Relaxed point defects in BeSbAl2AsTe (P3m1)

Each is one defect in a periodic cell, named by the atoms that it adds and removes. Nearby atoms may have rearranged, and its site needn't be the most stable one. Unless it was free, the lattice is the bulk crystal's, which may come from another functional.

One interstitial H atom (Al18As9Be9HSb9Te9, charge +1), loosely relaxed in r2SCAN+rVV10:
55
Lattice="6.1888 -3.5731 -10.088 0 7.1462 -10.088 6.1888 3.5731 10.088" pbc="T T T"
Sb 5.978 3.709 -17.797
Al 6.166 1.166 -13.508
Al 4.097 4.763 -13.519
Al 8.227 4.788 -13.523
Te 6.163 1.19 -10.855
Te 4.094 4.757 -10.861
Te 8.217 4.764 -10.864
Be 8.216 -0.001 -10.075
Be 6.155 3.572 -10.078
Be 10.273 3.57 -10.084
Be 4.106 7.133 -10.078
Be 8.236 7.141 -10.083
Sb 8.225 -0.048 -7.654
Sb 4.045 0.088 -7.658
Sb 10.264 3.498 -7.658
Sb 1.945 3.593 -7.681
Sb 6.152 3.561 -7.656
Sb 4.242 7.139 -7.651
Sb 8.364 7.148 -7.652
H 1.511 7.195 -7.307
Al 6.094 -1.062 -6.611
Al 8.186 2.337 -6.633
Al 4.049 2.463 -6.631
Al 2.266 5.861 -6.553
Al 6.298 5.927 -6.625
Al 10.327 5.815 -6.549
As 6.154 -1.186 -4.151
As 4.088 2.389 -4.158
As 8.219 2.372 -4.165
As 6.179 5.952 -4.156
As 10.297 5.936 -4.109
As 2.035 5.964 -4.128
Al 10.281 1.19 -3.454
Al 2.039 1.18 -3.431
Al 6.154 1.198 -3.432
Al 8.217 4.746 -3.423
Al 4.113 4.763 -3.424
Al 6.166 8.335 -3.444
Te 2.041 1.187 -0.762
Te 6.167 1.188 -0.77
Te 10.27 1.213 -0.799
Te 4.097 4.76 -0.769
Te 8.21 4.77 -0.771
Te 6.143 8.343 -0.785
Be 12.328 0.018 -0.06
Be 6.156 3.568 0.015
Be 10.273 3.595 0.007
Be 8.206 7.162 -0.018
Sb 6.171 3.536 2.437
Al 4.103 2.37 3.467
Al 8.241 2.377 3.464
Al 6.134 5.905 3.472
As 4.106 2.379 5.93
As 8.232 2.375 5.931
As 6.167 5.941 5.935

One interstitial H atom (Al18As9Be9HSb9Te9, charge -1), relaxed in r2SCAN+rVV10:
55
Lattice="6.1888 -3.5731 -10.088 0 7.1462 -10.088 6.1888 3.5731 10.088" pbc="T T T"
Sb 6.199 3.537 -17.708
Al 6.209 1.178 -13.561
Al 8.264 4.746 -13.589
Al 4.137 4.771 -13.558
Te 6.229 1.164 -10.91
Te 4.148 4.773 -10.9
Te 8.184 4.836 -10.942
Be 2.126 3.528 -10.121
Be 6.196 3.553 -10.141
Be 10.375 4.55 -9.824
Be 11.573 6.609 -9.829
H 10.385 5.921 -9.436
Sb 4.14 -0.015 -7.72
Sb 8.274 -0.013 -7.734
Sb 2.091 3.556 -7.703
Sb 6.209 3.565 -7.721
Sb 4.143 7.14 -7.708
Sb 8.275 7.127 -7.702
Sb 10.349 3.58 -7.624
Al 6.209 -1.194 -6.714
Al 4.155 2.364 -6.704
Al 8.264 2.366 -6.714
Al 2.099 5.931 -6.676
Al 6.204 5.945 -6.702
Al 10.32 5.949 -6.565
As 6.206 -1.203 -4.233
As 4.152 2.362 -4.243
As 8.268 2.37 -4.231
As 2.095 5.929 -4.203
As 6.195 5.93 -4.229
As 10.314 5.953 -4.117
Al 6.2 1.181 -3.495
Al 10.334 1.186 -3.502
Al 8.248 4.748 -3.472
Al 6.215 8.321 -3.536
Al 2.109 1.187 -3.424
Al 4.15 4.718 -3.425
Te 10.216 1.21 -0.855
Te 6.321 8.251 -0.906
Te 2.037 1.161 -0.818
Te 6.13 1.221 -0.837
Te 8.251 4.729 -0.816
Te 4.136 4.789 -0.821
Be 4.075 0.045 -0.058
Be 8.138 0.062 -0.065
Be 2.17 3.505 -0.099
Be 6.119 3.584 -0.057
Be 10.331 3.572 -0.054
Sb 6.2 3.557 2.38
Al 4.133 2.376 3.399
Al 8.266 2.367 3.385
Al 6.225 5.933 3.408
As 4.144 2.369 5.875
As 8.278 2.384 5.858
As 6.226 5.939 5.883
